Relaxed surfaces of Ba2Zn4SnSi3 (P4mm)

Miller indices refer to the conventional cell with roughly a = 4.6 Å, c = 10.6 Å. A slab's termination, or an adsorbate's site, needn't be the most stable one. Unless it was free, the lattice is the bulk crystal's, which may come from another functional.

A (103) slab (6 Ba, 9 Si, 3 Sn and 12 Zn atoms), relaxed in RPBE with the first 10 atoms held:
30
Lattice="4.6426 0 0 0 17.5338 0 0 0 23.0397" pbc="T T F"
Zn 2.321 15.376 10.72
Zn 0 6.754 10.909
Sn 0 3.967 11.087
Si 2.321 12.724 11.074
Ba 2.321 1.268 11.379
Ba 0 10.154 11.534
Si 0 16.148 11.73
Si 2.321 7.548 11.948
Zn 0 13.532 12.13
Zn 2.321 4.91 12.319
Sn 0 7.587 8.111
Zn 2.321 1.266 8.169
Zn 0 10.3 8.296
Si 2.321 16.287 8.328
Ba 2.321 4.898 8.429
Ba 0 13.823 8.556
Si 0 2.349 8.811
Si 2.321 11.229 9.114
Zn 0 17.251 9.124
Zn 2.321 8.575 9.437
Zn 2.321 11.61 13.747
Zn 0 3.009 13.933
Si 2.321 8.979 13.967
Sn 0 0.092 14.137
Ba 2.321 14.978 14.363
Ba 0 6.493 14.521
Si 0 12.558 14.52
Zn 2.321 1.544 14.682
Si 2.321 4.019 14.688
Zn 0 10.048 14.694

A (103) slab (6 Ba, 9 Si, 3 Sn and 12 Zn atoms), relaxed in RPBE with the first 17 atoms held:
30
Lattice="4.6426 0 0 0 17.5338 0 0 0 23.0397" pbc="T T F"
Zn 2.321 1.266 6.919
Sn 0 7.587 6.861
Zn 0 10.3 7.046
Si 2.321 16.287 7.078
Ba 2.321 4.898 7.179
Ba 0 13.823 7.306
Si 0 2.349 7.561
Si 2.321 11.229 7.864
Zn 0 17.251 7.874
Zn 2.321 8.575 8.187
Zn 2.321 15.376 9.47
Zn 0 6.754 9.659
Sn 0 3.967 9.837
Si 2.321 12.724 9.824
Ba 2.321 1.268 10.129
Ba 0 10.154 10.284
Si 0 16.148 10.48
Si 2.321 7.578 10.831
Zn 0 13.519 10.861
Zn 2.321 4.963 11.06
Zn 2.321 11.63 12.505
Zn 0 3.016 12.669
Si 2.321 9.008 12.803
Sn 0 0.095 12.885
Ba 2.321 14.99 13.101
Ba 0 6.495 13.309
Si 0 12.575 13.264
Zn 2.321 1.544 13.427
Si 2.321 4.017 13.42
Zn 0 10.071 13.475

A (103) slab (6 Ba, 9 Si, 3 Sn and 12 Zn atoms), relaxed in RPBE with the first 16 atoms held:
30
Lattice="4.6426 0 0 0 17.5338 0 0 0 23.0397" pbc="T T F"
Zn 2.321 1.544 7.108
Si 2.321 4.019 7.102
Zn 0 10.048 7.096
Ba 0 6.493 7.269
Si 0 12.558 7.269
Ba 2.321 14.978 7.426
Sn 0 0.092 7.653
Si 2.321 8.979 7.822
Zn 0 3.009 7.857
Zn 2.321 11.61 8.042
Zn 2.321 4.91 9.47
Zn 0 13.532 9.659
Si 2.321 7.548 9.842
Si 0 16.148 10.059
Ba 0 10.154 10.255
Ba 2.321 1.268 10.411
Sn 0 3.985 10.848
Si 2.321 12.731 10.856
Zn 0 6.847 11.04
Zn 2.321 15.369 11.062
Zn 2.321 8.545 12.37
Zn 0 17.235 12.671
Si 2.321 11.202 12.751
Si 0 2.335 13.041
Ba 0 13.823 13.265
Ba 2.321 4.902 13.449
Zn 0 10.309 13.547
Si 2.321 16.296 13.46
Zn 2.321 1.267 13.644
Sn 0 7.613 13.791

A (103) slab with C added as an adsorbate (12 Ba, 1 C, 18 Si, 6 Sn and 24 Zn atoms), relaxed in RPBE with the first 32 atoms held:
61
Lattice="9.2852 0 0 0 17.5338 0 0 0 23.0397" pbc="T T F"
Zn 2.321 1.544 7.108
Zn 6.964 1.544 7.108
Si 2.321 4.019 7.102
Si 6.964 4.019 7.102
Zn 0 10.048 7.096
Zn 4.643 10.048 7.096
Ba 0 6.493 7.269
Ba 4.643 6.493 7.269
Si 0 12.558 7.269
Si 4.643 12.558 7.269
Ba 2.321 14.978 7.426
Ba 6.964 14.978 7.426
Sn 0 0.092 7.653
Sn 4.643 0.092 7.653
Si 2.321 8.979 7.822
Si 6.964 8.979 7.822
Zn 0 3.009 7.857
Zn 4.643 3.009 7.857
Zn 2.321 11.61 8.042
Zn 6.964 11.61 8.042
Zn 2.321 4.91 9.47
Zn 6.964 4.91 9.47
Zn 0 13.532 9.659
Zn 4.643 13.532 9.659
Si 2.321 7.548 9.842
Si 6.964 7.548 9.842
Si 0 16.148 10.059
Si 4.643 16.148 10.059
Ba 0 10.154 10.255
Ba 4.643 10.154 10.255
Ba 2.321 1.268 10.411
Ba 6.964 1.268 10.411
Sn 0.045 3.913 10.824
Sn 4.68 4.007 10.795
Si 6.956 12.698 10.84
Si 2.314 12.727 10.888
Zn 0.019 6.81 11.045
Zn 4.661 6.852 11.022
Zn 2.289 15.281 10.961
Zn 6.918 15.303 11.078
Zn 2.381 8.542 12.355
Zn 7.02 8.532 12.358
Zn 8.961 17.035 12.438
Zn 4.83 17.256 12.597
Si 6.946 11.199 12.745
Si 2.311 11.173 12.767
Si 5.017 2.438 13.031
Si 0.104 2.08 13.189
Ba 9.246 13.724 13.25
Ba 4.594 13.808 13.221
C 1.295 0.658 13.255
Ba 2.409 4.995 13.343
Si 2.258 16.614 13.313
Ba 7.119 4.923 13.423
Zn 4.638 10.304 13.552
Zn 9.259 10.296 13.57
Si 6.926 16.185 13.578
Zn 7.054 1.136 13.712
Zn 3.057 1.464 13.793
Sn 0.072 7.629 13.802
Sn 4.73 7.609 13.785

A (103) slab with C added as an adsorbate (12 Ba, 1 C, 18 Si, 6 Sn and 24 Zn atoms), relaxed in RPBE with the first 32 atoms held:
61
Lattice="9.2852 0 0 0 17.5338 0 0 0 23.0397" pbc="T T F"
Zn 2.321 1.544 7.108
Zn 6.964 1.544 7.108
Si 2.321 4.019 7.102
Si 6.964 4.019 7.102
Zn 0 10.048 7.096
Zn 4.643 10.048 7.096
Ba 0 6.493 7.269
Ba 4.643 6.493 7.269
Si 0 12.558 7.269
Si 4.643 12.558 7.269
Ba 2.321 14.978 7.426
Ba 6.964 14.978 7.426
Sn 0 0.092 7.653
Sn 4.643 0.092 7.653
Si 2.321 8.979 7.822
Si 6.964 8.979 7.822
Zn 0 3.009 7.857
Zn 4.643 3.009 7.857
Zn 2.321 11.61 8.042
Zn 6.964 11.61 8.042
Zn 2.321 4.91 9.47
Zn 6.964 4.91 9.47
Zn 0 13.532 9.659
Zn 4.643 13.532 9.659
Si 2.321 7.548 9.842
Si 6.964 7.548 9.842
Si 0 16.148 10.059
Si 4.643 16.148 10.059
Ba 0 10.154 10.255
Ba 4.643 10.154 10.255
Ba 2.321 1.268 10.411
Ba 6.964 1.268 10.411
Sn 4.643 3.906 10.841
Sn 0 3.953 10.8
Si 2.334 12.763 10.92
Si 6.951 12.763 10.92
Zn 0 6.797 11.021
Zn 4.643 6.79 11.065
Zn 2.242 15.347 11.176
Zn 7.044 15.347 11.176
Zn 4.643 17.413 12.204
Zn 2.335 8.491 12.343
Zn 6.95 8.491 12.343
Zn 0 17.316 12.323
Si 2.344 11.12 12.741
Si 6.941 11.12 12.741
Si 0 2.299 13.021
Si 4.643 2.167 13.164
Ba 0 13.537 13.28
Ba 4.643 13.801 13.262
Ba 2.332 4.865 13.422
Ba 6.953 4.865 13.422
Zn 0 10.164 13.544
Zn 4.643 10.275 13.583
Zn 2.232 1.248 13.751
Zn 7.053 1.248 13.751
Sn 0 7.51 13.789
Sn 4.643 7.578 13.832
Si 1.799 16.297 14.071
Si 7.486 16.297 14.071
C 0 16.249 14.158

A (103) slab with C added as an adsorbate (12 Ba, 1 C, 18 Si, 6 Sn and 24 Zn atoms), relaxed in RPBE with the first 34 atoms held:
61
Lattice="9.2852 0 0 0 17.5338 0 0 0 23.0397" pbc="T T F"
Zn 2.321 1.266 6.919
Zn 6.964 1.266 6.919
Sn 0 7.587 6.861
Sn 4.643 7.587 6.861
Zn 0 10.3 7.046
Zn 4.643 10.3 7.046
Si 2.321 16.287 7.078
Si 6.964 16.287 7.078
Ba 2.321 4.898 7.179
Ba 6.964 4.898 7.179
Ba 0 13.823 7.306
Ba 4.643 13.823 7.306
Si 0 2.349 7.561
Si 4.643 2.349 7.561
Si 2.321 11.229 7.864
Si 6.964 11.229 7.864
Zn 0 17.251 7.874
Zn 4.643 17.251 7.874
Zn 2.321 8.575 8.187
Zn 6.964 8.575 8.187
Zn 2.321 15.376 9.47
Zn 6.964 15.376 9.47
Zn 0 6.754 9.659
Zn 4.643 6.754 9.659
Sn 0 3.967 9.837
Sn 4.643 3.967 9.837
Si 2.321 12.724 9.824
Si 6.964 12.724 9.824
Ba 2.321 1.268 10.129
Ba 6.964 1.268 10.129
Ba 0 10.154 10.284
Ba 4.643 10.154 10.284
Si 0 16.148 10.48
Si 4.643 16.148 10.48
Si 2.321 7.41 10.626
Si 6.964 7.625 10.818
Zn 4.652 13.567 10.851
Zn 9.276 13.567 10.851
Zn 2.321 4.826 11.08
Zn 6.964 5.015 11.074
C 2.321 8.431 12.087
Zn 6.964 11.792 12.343
Zn 2.321 11.961 12.422
Zn 4.647 3.132 12.683
Zn 9.281 3.132 12.683
Si 6.964 9.149 12.757
Sn 4.656 0.193 12.884
Sn 9.272 0.193 12.884
Ba 6.964 15.127 13.152
Ba 2.321 15.178 13.163
Ba 0.067 6.666 13.266
Ba 4.576 6.666 13.266
Si 4.644 12.702 13.276
Si 9.284 12.702 13.276
Zn 2.321 1.647 13.43
Zn 6.964 1.683 13.426
Si 6.964 4.147 13.449
Si 2.321 4.108 13.492
Si 2.321 9.531 13.471
Zn 4.865 10.296 13.665
Zn 9.063 10.296 13.665

A (103) slab (12 Ba, 18 Si, 6 Sn and 24 Zn atoms), relaxed in RPBE with the first 32 atoms held:
60
Lattice="9.2852 0 0 0 17.5338 0 0 0 23.0397" pbc="T T F"
Zn 2.321 1.544 7.108
Zn 6.964 1.544 7.108
Si 2.321 4.019 7.102
Si 6.964 4.019 7.102
Zn 0 10.048 7.096
Zn 4.643 10.048 7.096
Ba 0 6.493 7.269
Ba 4.643 6.493 7.269
Si 0 12.558 7.269
Si 4.643 12.558 7.269
Ba 2.321 14.978 7.426
Ba 6.964 14.978 7.426
Sn 0 0.092 7.653
Sn 4.643 0.092 7.653
Si 2.321 8.979 7.822
Si 6.964 8.979 7.822
Zn 0 3.009 7.857
Zn 4.643 3.009 7.857
Zn 2.321 11.61 8.042
Zn 6.964 11.61 8.042
Zn 2.321 4.91 9.47
Zn 6.964 4.91 9.47
Zn 0 13.532 9.659
Zn 4.643 13.532 9.659
Si 2.321 7.548 9.842
Si 6.964 7.548 9.842
Si 0 16.148 10.059
Si 4.643 16.148 10.059
Ba 0 10.154 10.255
Ba 4.643 10.154 10.255
Ba 2.321 1.268 10.411
Ba 6.964 1.268 10.411
Sn 0.003 3.97 10.838
Sn 4.644 3.97 10.838
Si 2.322 12.728 10.842
Si 6.964 12.725 10.843
Zn 0.001 6.835 11.022
Zn 4.645 6.835 11.017
Zn 2.323 15.37 11.043
Zn 6.967 15.368 11.039
Zn 2.321 8.548 12.366
Zn 6.971 8.546 12.366
Si 2.323 11.213 12.746
Si 6.965 11.209 12.746
Zn 4.649 17.248 12.69
Zn 0.007 17.256 12.693
Si 0.029 2.355 13.053
Si 4.669 2.355 13.054
Ba 0.003 13.833 13.257
Ba 4.644 13.83 13.261
Ba 2.329 4.91 13.441
Ba 6.974 4.908 13.442
Si 2.317 16.309 13.439
Si 6.958 16.307 13.433
Zn 0.002 10.311 13.537
Zn 4.645 10.316 13.54
Zn 6.991 1.279 13.642
Zn 2.359 1.279 13.651
Sn 0.007 7.617 13.777
Sn 4.647 7.621 13.77
